Relaxed structures from a DFT study of the aqueous equilibrium [Fe(OH)3(H2O)]⁻ ⇌ [Fe(OH)4]²⁻ + H⁺

They can include metastable forms and fragments. Learned potentials proposed many of the starting structures.

A dissolved species (1 Fe, 4 H and 4 O atoms, charge -2, quintet), relaxed in B3LYP-D4 in a continuum of water:
9
pbc="F F F"
Fe -0.043 0.019 0.156
O 1.131 -0.734 -1.309
O -0.032 -1.348 1.646
O -2.004 0.353 -0.215
O 0.738 1.819 0.651
H 2.064 -0.754 -1.05
H -2.208 0.415 -1.158
H 0.867 2.382 -0.127
H -0.514 -2.153 1.406

A dissolved species (1 Fe, 4 H and 4 O atoms, charge -2, quintet), relaxed in B3LYP-D4 in a continuum of water:
9
pbc="F F F"
Fe -0.08 0.073 -0.125
O 1.147 -0.572 -1.599
O 0.513 1.97 0.256
O -0.214 -0.691 1.742
O -1.85 -0.35 -1.004
H 1.997 -0.907 -1.281
H -2.598 0.147 -0.644
H -0.168 -1.657 1.775
H 1.253 1.986 0.88

A dissolved species (1 Fe, 4 H and 4 O atoms, charge -2, quintet), relaxed in B3LYP-D4 in a continuum of water:
9
pbc="F F F"
Fe 0.107 0.096 0.097
O 0.222 -0.247 -1.893
O 1.632 -0.469 1.303
O 0.189 2.109 0.301
O -1.512 -0.924 0.75
H 2.145 -1.21 0.952
H -0.609 -0.031 -2.341
H -0.682 2.525 0.365
H -1.492 -1.85 0.467

A dissolved species (1 Fe, 4 H and 4 O atoms, charge -2, quintet), relaxed in B3LYP-D4 in a continuum of water:
9
pbc="F F F"
Fe 0.012 0.056 0.169
O 0.196 -1.078 1.836
O -1.667 -0.597 -0.751
O 0.071 1.926 0.939
O 1.468 -0.009 -1.236
H -1.533 -1.455 -1.179
H 0.83 -1.801 1.732
H 1.202 0.438 -2.053
H -0.58 2.521 0.543

A dissolved species (1 Fe, 4 H and 4 O atoms, charge -2, quintet), relaxed in B3LYP-D4 in a continuum of water:
9
pbc="F F F"
Fe 0.051 -0.158 0.012
O -0.842 -0.726 -1.716
O 1.98 -0.734 -0.177
O -0.961 -1.095 1.489
O 0.098 1.811 0.471
H 0.499 1.972 1.337
H -1.393 -0.03 -2.1
H 2.418 -0.308 -0.928
H -1.85 -0.732 1.612

A dissolved species (1 Fe, 4 H and 4 O atoms, charge -2, quintet), relaxed in B3LYP-D4 in a continuum of water:
9
pbc="F F F"
Fe 0.082 -0.088 -0.189
O -0.873 -0.401 -1.943
O 1.947 -0.789 -0.538
O -0.998 -1.05 1.229
O 0.303 1.837 0.402
H 0.467 1.906 1.353
H -1.566 0.251 -2.12
H 2.366 -1.161 0.25
H -1.728 -0.505 1.556

A dissolved species (1 Fe, 4 H and 4 O atoms, charge -2, quintet), relaxed in B3LYP-D4 in a continuum of water:
9
pbc="F F F"
Fe -0.05 0.13 0.094
O 1.661 0.703 1.013
O 0.201 -1.821 -0.379
O -0.379 1.482 -1.374
O -1.703 0.211 1.255
H -2.505 -0.023 0.765
H 0.44 -2.35 0.396
H -0.108 1.168 -2.248
H 2.442 0.5 0.478

A dissolved species (1 Fe, 4 H and 4 O atoms, charge -2, quintet), relaxed in B3LYP-D4 in a continuum of water:
9
pbc="F F F"
Fe 0.002 -0.006 0.013
O -0.189 1.178 -1.618
O -1.198 -1.615 0.254
O 1.844 -0.826 -0.148
O -0.461 1.248 1.53
H -0.116 0.964 2.388
H 1.888 -1.472 -0.868
H 0.347 1.982 -1.549
H -2.117 -1.453 -0.001

A dissolved species (1 Fe, 4 H and 4 O atoms, charge -2, quintet), relaxed in B3LYP-D4 in a continuum of water:
9
pbc="F F F"
Fe -0.224 0.073 0.025
O 0.307 -1.229 -1.432
O -1.587 -0.879 1.18
O -1.06 1.689 -0.86
O 1.238 0.77 1.241
H 1.009 -1.836 -1.157
H -1.173 -1.401 1.882
H -0.601 1.945 -1.673
H 2.091 0.866 0.793

A dissolved species (1 Fe, 4 H and 4 O atoms, charge -2, quintet), relaxed in B3LYP-D4 in a continuum of water:
9
pbc="F F F"
Fe 0.004 0.003 -0.006
O -1.444 1.078 0.907
O 0.05 -0.649 -1.918
O 1.481 1.378 0.105
O -0.073 -1.805 0.897
H -2.341 0.772 0.714
H -0.241 0.009 -2.564
H 2.37 1.004 0.039
H 0.195 -1.791 1.826

A dissolved species (1 Fe, 4 H and 4 O atoms, charge -2, quintet), relaxed in B3LYP-D4 in a continuum of water:
9
pbc="F F F"
Fe -0.005 -0.005 -0.01
O -1.839 0.821 0.208
O 1.649 1.157 0.087
O 0.117 -1.256 1.576
O 0.053 -0.725 -1.898
H -0.444 -1.547 -2.013
H -1.927 1.685 -0.218
H 2.451 0.665 -0.143
H -0.054 -0.797 2.411

A dissolved species (1 Fe, 4 H and 4 O atoms, charge -2, quintet), relaxed in B3LYP-D4 in a continuum of water:
9
pbc="F F F"
Fe -0.093 -0.121 -0.11
O 0.241 1.85 -0.419
O 0.8 -0.588 1.642
O -1.998 -0.788 0.047
O 0.488 -1.053 -1.811
H 1.172 2.081 -0.288
H 0.57 0.036 2.346
H -2.604 -0.126 0.408
H 1.425 -1.293 -1.815

A dissolved species with 12 outer waters (1 Fe, 28 H and 16 O atoms, charge -2, quintet), relaxed in B3LYP-D4 in a continuum of water:
45
pbc="F F F"
Fe 0.009 -0.159 -0.377
O 1.254 -1.574 -1.153
O -0.512 -0.713 1.46
O -1.56 -0.228 -1.695
O 0.811 1.683 -0.488
H 2.187 -1.45 -0.899
H -1.222 -0.652 -2.501
H 0.884 2.016 -1.4
H -0.932 -1.592 1.493
O -3.402 -1.688 -0.572
H -2.7 -1.128 -1.05
H -3.898 -2.132 -1.275
O 3.988 -0.966 -0.199
H 3.685 -0.121 0.215
H 4.152 -1.56 0.548
O -1.846 -3.33 1.034
H -1.077 -3.582 0.471
H -2.43 -2.802 0.44
O 0.231 2.746 -3.215
H -0.68 2.662 -2.833
H 0.377 3.7 -3.299
O -1.918 1.28 2.524
H -1.446 0.491 2.119
H -1.309 1.562 3.24
O 0.165 1.918 4.353
H 0.052 1.585 5.256
H 0.723 1.233 3.894
O -2.22 2.304 -2.022
H -2.016 2.654 -1.126
H -2.014 1.32 -1.936
O 0.396 -3.934 -0.477
H 0.754 -3.022 -0.754
H 0.192 -4.39 -1.307
O -1.228 3.097 0.511
H -1.552 2.505 1.23
H -0.418 2.619 0.168
O 2.954 1.32 0.892
H 2.148 1.55 0.306
H 3.452 2.141 1.017
O 1.546 0.041 2.957
H 0.781 -0.323 2.417
H 2.101 0.516 2.298
O 0.43 -1.545 -3.649
H 0.816 -1.58 -2.718
H 0.291 -2.47 -3.897

A dissolved species with 12 outer waters (1 Fe, 28 H and 16 O atoms, charge -2, quintet), relaxed in B3LYP-D4 in a continuum of water:
45
pbc="F F F"
Fe -0.297 -0.048 -0.698
O 0.403 -1.195 -2.213
O -0.122 -1.298 0.877
O -2.14 0.696 -0.41
O 0.833 1.614 -0.976
H 1.367 -1.304 -2.097
H -2.472 1.27 -1.114
H 1.286 1.571 -1.831
H -0.699 -2.078 0.795
O 2.436 2.52 0.865
H 1.839 2.158 0.126
H 3.299 2.655 0.448
O -0.13 0.148 -4.416
H 0.091 -0.385 -3.589
H -0.278 -0.514 -5.106
O 3.245 -1.301 -1.49
H 3.02 -1.434 -0.531
H 3.751 -2.088 -1.739
O -3.784 -1.366 0.123
H -3.189 -0.594 -0.089
H -3.182 -2.139 0.146
O -0.981 4.213 1.773
H -1.408 3.321 1.904
H -1.664 4.857 2.011
O -0.179 0.028 3.082
H -0.455 -0.538 3.817
H -0.201 -0.563 2.246
O -0.795 -3.489 -2.292
H -0.286 -2.603 -2.272
H -0.118 -4.17 -2.416
O -2.089 1.771 2.022
H -1.446 1.184 2.48
H -2.136 1.4 1.089
O -0.541 3.937 -1.011
H -0.709 4.102 -0.059
H -0.049 3.069 -1.021
O 2.552 0.574 2.8
H 1.602 0.415 3.004
H 2.536 1.292 2.12
O 2.483 -1.672 1.089
H 1.483 -1.62 0.991
H 2.676 -0.912 1.684
O -1.918 -3.498 0.164
H -1.514 -3.587 -0.742
H -2.122 -4.399 0.455

A dissolved species with 12 outer waters (1 Fe, 28 H and 16 O atoms, charge -2, quintet), relaxed in B3LYP-D4 in a continuum of water:
45
pbc="F F F"
Fe 0.386 0.24 -0.63
O 1.786 -0.462 -1.925
O 0.247 -1.175 0.791
O -1.477 0.42 -1.391
O 1.02 2.061 -0.067
H 2.608 -0.766 -1.514
H -1.467 0.404 -2.366
H 1.426 2.577 -0.778
H -0.055 -2.03 0.435
O 1.57 -1.074 4.831
H 2.262 -0.864 5.475
H 1.147 -0.203 4.614
O 0.402 1.247 3.959
H 1.106 1.464 3.298
H -0.308 0.808 3.429
O -1.283 0.012 -4.275
H -0.633 -0.72 -4.119
H -2.099 -0.434 -4.544
O -1.003 3.364 1.133
H -0.236 2.908 0.687
H -1.788 2.991 0.676
O 0.554 -1.925 -3.679
H 1.101 -1.41 -2.997
H 1.159 -2.096 -4.416
O -3.105 2.14 -0.297
H -3.436 2.73 -0.99
H -2.49 1.489 -0.774
O 2.442 1.597 2.117
H 1.953 1.808 1.266
H 2.586 0.623 2.08
O -1.471 -0.122 2.454
H -0.834 -0.582 1.81
H -1.848 -0.836 2.987
O 2.52 -1.224 2.138
H 2.252 -1.278 3.08
H 1.654 -1.264 1.625
O 2.164 1.603 -3.56
H 1.649 2.319 -3.162
H 2.051 0.831 -2.928
O -0.922 -3.563 -0.48
H -1.689 -2.95 -0.631
H -1.237 -4.198 0.179
O -2.882 -1.715 -0.85
H -2.343 -0.88 -1.066
H -3.439 -1.866 -1.628

A dissolved species with 12 outer waters (1 Fe, 28 H and 16 O atoms, charge -2, quintet), relaxed in B3LYP-D4 in a continuum of water:
45
pbc="F F F"
Fe 0.317 0.269 -0.187
O 1.243 -0.445 -1.834
O 0.904 -0.915 1.34
O -1.701 0.251 0.025
O 0.849 2.225 -0.155
H 2.173 -0.695 -1.668
H -2.14 0.894 -0.56
H 1.147 2.483 -1.042
H 0.426 -1.765 1.378
O -2.796 2.662 -1.377
H -3.73 2.796 -1.16
H -2.298 3.074 -0.625
O -2.104 -2.216 -0.741
H -2.007 -1.245 -0.461
H -1.466 -2.322 -1.49
O 4.018 -1.154 -1.235
H 4.147 -2.079 -1.494
H 3.873 -1.183 -0.253
O -0.69 -3.389 1.277
H -1.259 -3.001 0.562
H -1.261 -3.422 2.059
O 0.635 0.817 3.339
H 1.184 1.55 2.98
H 0.723 0.101 2.64
O 1.443 1.838 -3.195
H 2.37 1.922 -3.459
H 1.392 0.955 -2.715
O 3.482 -1.08 1.427
H 2.461 -1.066 1.422
H 3.728 -1.877 1.919
O -0.212 -2.393 -2.745
H 0.407 -1.658 -2.404
H 0.295 -3.213 -2.654
O 2.175 2.774 2.023
H 1.946 3.682 2.267
H 1.71 2.613 1.139
O -4.65 -2.872 -1.45
H -4.87 -3.653 -0.922
H -3.721 -2.643 -1.186
O -1.94 1.446 2.41
H -1.064 1.263 2.821
H -1.898 0.949 1.539
O -1.252 3.602 0.7
H -0.432 3.138 0.347
H -1.558 2.985 1.403

A dissolved species with 12 outer waters (1 Fe, 30 H and 17 O atoms, charge -2, quintet), relaxed in B3LYP-D4 in a continuum of water:
48
pbc="F F F"
Fe 0.333 0.483 -0.086
O -1.484 0.91 -0.977
O 2.116 0.482 -1.03
O 0.632 2.405 0.78
O -0.071 -0.482 1.658
O 0.087 -1.665 -1.263
H -1.986 0.099 -1.141
H 2.568 1.329 -0.87
H 0.064 3.099 0.405
H -0.073 0.175 2.375
H 0.73 -2.333 -0.908
H 0.449 -1.369 -2.128
O 1.251 -0.277 -3.42
H 0.51 0.353 -3.567
H 1.686 0.08 -2.591
O -3.023 2.698 0.052
H -3.779 2.799 -0.545
H -2.447 1.958 -0.363
O 3.026 3.118 0.066
H 3.62 2.893 0.796
H 2.094 2.863 0.394
O 3.811 -1.424 -0.503
H 4.342 -1.548 -1.303
H 3.168 -0.667 -0.722
O 0.074 2.035 3.284
H 0.31 2.23 2.31
H 0.912 2.1 3.765
O 0.952 -2.799 2.355
H 0.589 -1.885 2.118
H 0.144 -3.336 2.5
O -2.427 -1.688 1.567
H -2.571 -1.852 0.609
H -1.55 -1.191 1.604
O 1.894 -3.365 -0.145
H 2.652 -2.741 -0.26
H 1.592 -3.224 0.789
O -0.832 1.606 -3.425
H -1.117 1.357 -2.484
H -1.608 1.432 -3.978
O -2.563 -2.09 -1.215
H -2.825 -2.967 -1.531
H -1.575 -2.056 -1.302
O -1.587 -4.057 2.572
H -1.97 -3.204 2.228
H -1.915 -4.131 3.481
O -1.133 4.624 -0.279
H -1.185 5.233 0.473
H -1.884 3.99 -0.144

A dissolved species with 12 outer waters (1 Fe, 30 H and 17 O atoms, charge -2, quintet), relaxed in B3LYP-D4 in a continuum of water:
48
pbc="F F F"
Fe -0.295 0.972 0.158
O -1.528 1.184 -1.41
O 1.47 2.03 -0.024
O -1.26 2.377 1.448
O -0.181 -0.543 1.478
O 1.006 -0.741 -1.305
H -1.979 0.337 -1.596
H 1.329 2.921 0.337
H -2.153 2.537 1.106
H -0.481 -0.239 2.352
H 1.615 -0.999 -0.583
H 1.49 -0.068 -1.838
O -3.524 2.757 -0.689
H -3.256 3.657 -0.926
H -2.756 2.174 -0.985
O -0.422 2.088 -3.597
H -0.695 1.505 -4.32
H -0.88 1.715 -2.769
O 0.31 -3.429 -1.498
H 0.525 -2.484 -1.662
H 1.071 -3.735 -0.951
O 2.256 -1.465 1.21
H 2.83 -0.663 1.182
H 1.328 -1.122 1.413
O 0.236 4.482 1.198
H 0.522 4.726 2.09
H -0.385 3.683 1.327
O -1.524 -2.534 0.414
H -1.024 -1.774 0.856
H -0.873 -2.939 -0.207
O 2.102 1.514 -2.52
H 1.905 1.833 -1.585
H 1.281 1.737 -3.015
O -1.325 1.074 3.706
H -0.656 1.482 4.274
H -1.32 1.626 2.852
O 2.44 -3.975 0.208
H 3.286 -4.082 -0.253
H 2.458 -3.051 0.57
O 3.583 0.946 1.013
H 4.258 0.958 0.319
H 2.768 1.404 0.6
O -2.943 -1.339 -1.621
H -2.685 -1.851 -2.402
H -2.472 -1.78 -0.869
O -2.182 -4.382 2.315
H -1.349 -4.806 2.57
H -1.922 -3.717 1.627

A dissolved species with 12 outer waters (1 Fe, 30 H and 17 O atoms, charge -2, quintet), relaxed in B3LYP-D4 in a continuum of water:
48
pbc="F F F"
Fe 0.215 -0.098 0.227
O -0.775 -0.397 -1.499
O 2.168 -0.237 -0.34
O -0.631 1.536 1.056
O 0.185 -1.29 1.87
O 0.985 -3.725 -1.403
H -0.189 -0.748 -2.186
H 2.633 -0.897 0.196
H -0.218 2.348 0.708
H 0.39 -0.756 2.655
H 1.244 -3.578 -0.465
H 1.322 -2.935 -1.881
O 0.753 3.779 -0.177
H 0.709 4.697 0.127
H 0.303 3.765 -1.062
O 0.413 1.323 3.534
H 1.361 1.529 3.379
H -0.005 1.428 2.633
O -3.16 1.798 0.517
H -2.178 1.711 0.774
H -3.443 2.652 0.874
O -2.159 -2.435 1.906
H -1.999 -3.371 2.097
H -1.245 -1.998 1.944
O -2.731 -2.052 -0.796
H -1.985 -1.45 -1.093
H -2.553 -2.214 0.16
O -2.338 1.62 -2.15
H -2.747 1.781 -1.269
H -1.728 0.839 -1.972
O 3.026 2.195 0.267
H 2.723 1.269 0.015
H 2.255 2.774 0.08
O -2.566 -4.414 -2.129
H -2.633 -3.55 -1.642
H -3.474 -4.613 -2.401
O 1.717 -3.317 1.268
H 1.445 -4.066 1.818
H 1.141 -2.541 1.568
O -0.5 3.538 -2.572
H -1.219 2.859 -2.428
H -0.958 4.333 -2.883
O 1.916 -1.387 -2.682
H 2.087 -0.911 -1.805
H 2.779 -1.466 -3.112
O 3.125 1.893 2.959
H 3.427 2.73 3.343
H 3.112 2.05 1.975

A dissolved species with 12 outer waters (1 Fe, 30 H and 17 O atoms, charge -2, quintet), relaxed in B3LYP-D4 in a continuum of water:
48
pbc="F F F"
Fe 0.783 -0.075 0.324
O -0.917 0.817 -0.301
O 2.328 0.625 -0.858
O 1.084 1.277 1.957
O 1.076 -1.74 1.407
O 0.464 -1.772 -1.503
H -1.037 0.926 -1.26
H 2.609 1.493 -0.521
H 0.222 1.653 2.195
H 1.391 -1.508 2.298
H 1.211 -2.356 -1.255
H 0.791 -1.236 -2.256
O -1.345 0.826 -3.26
H -0.397 0.584 -3.341
H -1.822 -0.014 -3.076
O 2.617 3.064 0.849
H 2.017 2.394 1.327
H 3.425 3.102 1.38
O -3.818 0.293 2.268
H -3.49 -0.252 1.505
H -4.731 0.519 2.039
O -2.817 -1.47 -2.546
H -3.74 -1.399 -2.831
H -2.846 -1.38 -1.559
O -3.196 4.519 0.517
H -3.592 4.226 -0.317
H -2.758 3.707 0.885
O -2.691 -1.056 0.17
H -1.996 -0.335 0.005
H -2.185 -1.803 0.574
O 1.377 0.248 -3.214
H 1.825 0.499 -2.33
H 2.078 0.161 -3.875
O -1.191 -3.042 1.373
H -1.051 -3.796 0.783
H -0.295 -2.568 1.411
O 2.597 -3.159 -0.242
H 3.276 -2.505 -0.526
H 2.091 -2.675 0.476
O -1.962 2.331 1.562
H -2.643 1.715 1.909
H -1.554 1.814 0.798
O 1.912 -0.284 3.872
H 1.607 0.369 3.153
H 2.875 -0.189 3.906
O 4.301 -1.069 -0.995
H 4.561 -1.1 -1.927
H 3.555 -0.378 -0.951
